Relaxed structures: Fm-3m SrSe(100) on I-43m Ca4Al6O13(100)

4 cells of SrSe(100) on 1 of Ca4Al6O13(100), with [01-1] along [001]; the film is strained by −0.6% and −0.6% in the plane and +0.4% along its normal. The learned potential PET-MAD placed the film on the substrate, for up to three pairs of terminations. DFT then relaxed up to 6 Å on each side of the interface, with the rest of the substrate held and the rest of the film rigid, and the same atoms of each slab alone.

The interface (30 Al, 20 Ca, 65 O, 24 Se and 24 Sr atoms), relaxed in r2SCAN+rVV10:
163
Lattice="8.7841 0 0 0 8.7841 0 0 0 53.76" pbc="T T F"
Ca 3.032 1.887 7.045
O 0.798 2.04 6.968
Al 0.293 3.564 7.538
O 1.289 4.854 7.97
O 4.991 1.2 8.065
O 7.483 3.464 8.127
Ca 7.353 1.173 8.167
O 5.714 5.687 8.626
O 3.197 3.094 8.792
Al 6.621 4.373 9.347
Al 2.229 4.425 9.373
Al 4.478 2.107 9.484
Al 4.611 6.43 9.64
O 8.444 0.33 9.815
O 3.149 5.717 10.141
O 5.654 3.172 10.224
O 7.582 5.138 10.605
O 3.624 1.178 10.706
O 1.282 3.696 10.669
O 5.221 7.58 10.728
Ca 1.317 1.418 10.815
Ca 7.533 7.421 10.834
Al 0.001 4.402 11.628
Al 4.389 8.777 11.719
Ca 5.776 3.036 12.487
Ca 2.992 5.713 12.492
O 8.02 3.184 12.628
O 0.766 5.644 12.605
O 5.582 0.815 12.69
O 3.183 7.943 12.674
O 1.229 1.229 13.076
O 7.555 7.555 13.076
Al 2.196 0 13.863
Al 6.588 0 13.863
Al 0 2.196 13.863
O 4.392 4.392 13.863
Al 0 6.588 13.863
O 7.555 1.229 14.65
O 1.229 7.555 14.65
O 3.163 0.787 15.092
O 0.787 3.163 15.092
O 7.997 5.621 15.092
O 5.621 7.997 15.092
Ca 3.043 3.043 15.213
Ca 5.742 5.742 15.213
Al 4.392 0 16.059
Al 0 4.392 16.059
Ca 7.434 1.349 16.906
Ca 1.349 7.434 16.906
O 5.179 1.229 17.026
O 7.555 3.605 17.026
O 1.229 5.179 17.026
O 3.605 7.555 17.026
O 3.163 3.163 17.468
O 5.621 5.621 17.468
O 0 0 18.255
Al 4.392 2.196 18.255
Al 2.196 4.392 18.255
Al 6.588 4.392 18.255
Al 4.392 6.588 18.255
O 5.621 3.163 19.042
O 3.163 5.621 19.042
O 3.605 1.229 19.485
O 1.229 3.605 19.485
O 7.555 5.179 19.485
O 5.179 7.555 19.485
Ca 1.349 1.349 19.605
Ca 7.434 7.434 19.605
Al 4.392 0 20.451
Al 0 4.392 20.451
Ca 5.742 3.043 21.298
Ca 3.043 5.742 21.298
O 5.621 0.787 21.418
O 7.997 3.163 21.418
O 0.787 5.621 21.418
O 3.163 7.997 21.418
O 1.229 1.229 21.86
O 7.555 7.555 21.86
Al 2.196 0 22.647
Al 6.588 0 22.647
Al 0 2.196 22.647
O 4.392 4.392 22.647
Al 0 6.588 22.647
O 7.555 1.229 23.434
O 1.229 7.555 23.434
O 3.19 0.755 23.893
Ca 3.008 3.022 23.936
O 0.758 3.186 23.883
O 8.019 5.668 23.914
O 5.612 7.939 23.874
Ca 5.797 5.676 24.166
Al 8.775 4.41 24.876
Al 4.37 8.68 24.872
Ca 1.179 7.38 25.611
Ca 7.393 1.458 25.672
O 7.45 3.763 25.798
O 3.546 7.392 25.797
O 1.205 5.152 25.887
O 5.093 1.015 26.001
O 3.31 3.367 26.136
O 0.122 0.184 26.569
O 5.702 5.739 26.621
Al 4.238 2.193 27.038
Al 4.137 6.286 26.95
Al 2.137 4.295 27.081
Al 6.629 4.358 27.252
O 5.665 2.981 27.673
O 1.242 3.167 28.003
O 3.054 5.532 28.035
Ca 1.221 0.866 28.261
O 3.595 1.294 28.421
O 7.67 4.727 28.635
Ca 5.947 1.089 28.811
Al 8.675 3.368 29.047
O 8.023 1.762 29.174
Sr 3.284 5.704 30.653
Sr 7.571 5.799 30.915
Se 1.135 7.953 30.938
Sr 3.28 1.42 31.006
Se 5.468 7.98 30.977
Se 5.488 3.46 31.162
Se 1.022 3.664 31.218
Sr 7.793 1.31 31.502
Se 3.232 1.371 34.206
Sr 5.433 3.581 34.232
Se 3.262 5.758 34.16
Se 7.637 5.787 34.185
Sr 1.102 7.913 34.215
Sr 5.418 7.939 34.241
Sr 1.065 3.612 34.317
Se 7.664 1.354 34.413
Sr 3.253 1.37 37.382
Sr 7.645 1.37 37.382
Se 1.057 3.566 37.382
Se 5.449 3.566 37.382
Sr 3.253 5.762 37.382
Sr 7.645 5.762 37.382
Se 1.057 7.958 37.382
Se 5.449 7.958 37.382
Se 3.253 1.37 40.522
Se 7.645 1.37 40.522
Sr 1.057 3.566 40.522
Sr 5.449 3.566 40.522
Se 3.253 5.762 40.522
Se 7.645 5.762 40.522
Sr 1.057 7.958 40.522
Sr 5.449 7.958 40.522
Se 1.058 3.57 43.637
Se 5.45 3.57 43.637
Se 1.058 7.962 43.637
Se 5.45 7.962 43.637
Sr 3.257 1.375 43.662
Sr 7.649 1.375 43.662
Sr 3.257 5.767 43.662
Sr 7.649 5.767 43.662
Sr 1.058 3.571 46.706
Sr 5.45 3.571 46.706
Sr 1.058 7.963 46.706
Sr 5.45 7.963 46.706
Se 3.254 1.375 46.787
Se 7.646 1.375 46.787
Se 3.254 5.767 46.787
Se 7.646 5.767 46.787

The strained slab of Fm-3m SrSe(100) alone (24 Se and 24 Sr atoms), relaxed in r2SCAN+rVV10:
48
Lattice="8.7841 0 0 0 8.7841 0 0 0 28.8" pbc="T T F"
Sr 3.248 1.373 6.647
Sr 7.64 1.373 6.647
Se 1.052 3.57 6.565
Se 5.444 3.57 6.565
Sr 3.248 5.765 6.647
Sr 7.64 5.765 6.647
Se 1.052 7.962 6.565
Se 5.444 7.962 6.565
Se 3.246 1.372 9.715
Se 7.638 1.372 9.715
Sr 1.051 3.567 9.689
Sr 5.443 3.567 9.689
Se 3.246 5.764 9.715
Se 7.638 5.764 9.715
Sr 1.051 7.959 9.689
Sr 5.443 7.959 9.689
Sr 3.247 1.369 12.83
Sr 7.639 1.369 12.83
Se 1.051 3.565 12.83
Se 5.443 3.565 12.83
Sr 3.247 5.761 12.83
Sr 7.639 5.761 12.83
Se 1.051 7.957 12.83
Se 5.443 7.957 12.83
Se 3.247 1.369 15.969
Se 7.639 1.369 15.969
Sr 1.051 3.565 15.969
Sr 5.443 3.565 15.969
Se 3.247 5.761 15.969
Se 7.639 5.761 15.969
Sr 1.051 7.957 15.969
Sr 5.443 7.957 15.969
Sr 3.251 1.374 19.11
Sr 7.643 1.374 19.11
Se 1.052 3.569 19.084
Se 5.444 3.569 19.084
Sr 3.251 5.766 19.11
Sr 7.643 5.766 19.11
Se 1.052 7.961 19.084
Se 5.444 7.961 19.084
Se 3.248 1.374 22.235
Se 7.64 1.374 22.235
Sr 1.052 3.57 22.153
Sr 5.444 3.57 22.153
Se 3.248 5.766 22.235
Se 7.64 5.766 22.235
Sr 1.052 7.962 22.153
Sr 5.444 7.962 22.153
